Relaxed structures: Fr2NiH4

Hydrostatic pressure was applied to Fr2NiH4. The atoms and the lattice relaxed at each pressure.

Fr2NiH4 (I4/mmm), at 1.5 GPa, relaxed in HSE06 (VASP):
{"group": "I4/mmm", "cell": {"a": 6.104, "c": 8.363}, "sites": [["Fr", "4d", 0, 0.5, 0.25], ["H", "8h", 0.1773, 0.1773, 0], ["Ni", "2a", 0, 0, 0]]}

Fr2NiH4 (I4/mmm), at 1.5 GPa, relaxed in PBEsol (VASP):
{"group": "I4/mmm", "cell": {"a": 5.914, "c": 8.367}, "sites": [["Fr", "4d", 0, 0.5, 0.25], ["H", "8h", 0.1817, 0.1817, 0], ["Ni", "2a", 0, 0, 0]]}

Fr2NiH4 (I4/mmm), at 1.5 GPa, relaxed in r2SCAN (VASP):
{"group": "I4/mmm", "cell": {"a": 6.022, "c": 8.512}, "sites": [["Fr", "4d", 0, 0.5, 0.25], ["H", "8h", 0.1785, 0.1785, 0], ["Ni", "2a", 0, 0, 0]]}

Fr2NiH4 (I4/mmm), at 1.5 GPa, relaxed in r2SCAN+rVV10 (VASP):
{"group": "I4/mmm", "cell": {"a": 5.932, "c": 8.508}, "sites": [["Fr", "4d", 0, 0.5, 0.25], ["H", "8h", 0.1812, 0.1812, 0], ["Ni", "2a", 0, 0, 0]]}

Fr2NiH4 (I4/mmm), at 3 GPa, relaxed in HSE06 (VASP):
{"group": "I4/mmm", "cell": {"a": 5.905, "c": 8.298}, "sites": [["Fr", "4d", 0, 0.5, 0.25], ["H", "8h", 0.1825, 0.1825, 0], ["Ni", "2a", 0, 0, 0]]}

Fr2NiH4 (I4/mmm), at 3 GPa, relaxed in PBEsol (VASP):
{"group": "I4/mmm", "cell": {"a": 5.718, "c": 8.338}, "sites": [["Fr", "4d", 0, 0.5, 0.25], ["H", "8h", 0.1874, 0.1874, 0], ["Ni", "2a", 0, 0, 0]]}

Fr2NiH4 (I4/mmm), at 3 GPa, relaxed in r2SCAN (VASP):
{"group": "I4/mmm", "cell": {"a": 5.816, "c": 8.484}, "sites": [["Fr", "4d", 0, 0.5, 0.25], ["H", "8h", 0.1842, 0.1842, 0], ["Ni", "2a", 0, 0, 0]]}

Fr2NiH4 (I4/mmm), at 3 GPa, relaxed in r2SCAN+rVV10 (VASP):
{"group": "I4/mmm", "cell": {"a": 5.735, "c": 8.496}, "sites": [["Fr", "4d", 0, 0.5, 0.25], ["H", "8h", 0.1868, 0.1868, 0], ["Ni", "2a", 0, 0, 0]]}

Fr2NiH4 (I4/mmm), at 4.5 GPa, relaxed in HSE06 (VASP):
{"group": "I4/mmm", "cell": {"a": 5.74, "c": 8.278}, "sites": [["Fr", "4d", 0, 0.5, 0.25], ["H", "8h", 0.1872, 0.1872, 0], ["Ni", "2a", 0, 0, 0]]}

Fr2NiH4 (I4/mmm), at 4.5 GPa, relaxed in PBEsol (VASP):
{"group": "I4/mmm", "cell": {"a": 5.555, "c": 8.343}, "sites": [["Fr", "4d", 0, 0.5, 0.25], ["H", "8h", 0.1925, 0.1925, 0], ["Ni", "2a", 0, 0, 0]]}

Fr2NiH4 (I4/mmm), at 4.5 GPa, relaxed in r2SCAN (VASP):
{"group": "I4/mmm", "cell": {"a": 5.656, "c": 8.474}, "sites": [["Fr", "4d", 0, 0.5, 0.25], ["H", "8h", 0.189, 0.189, 0], ["Ni", "2a", 0, 0, 0]]}

Fr2NiH4 (I4/mmm), at 4.5 GPa, relaxed in r2SCAN+rVV10 (VASP):
{"group": "I4/mmm", "cell": {"a": 5.577, "c": 8.501}, "sites": [["Fr", "4d", 0, 0.5, 0.25], ["H", "8h", 0.1917, 0.1917, 0], ["Ni", "2a", 0, 0, 0]]}
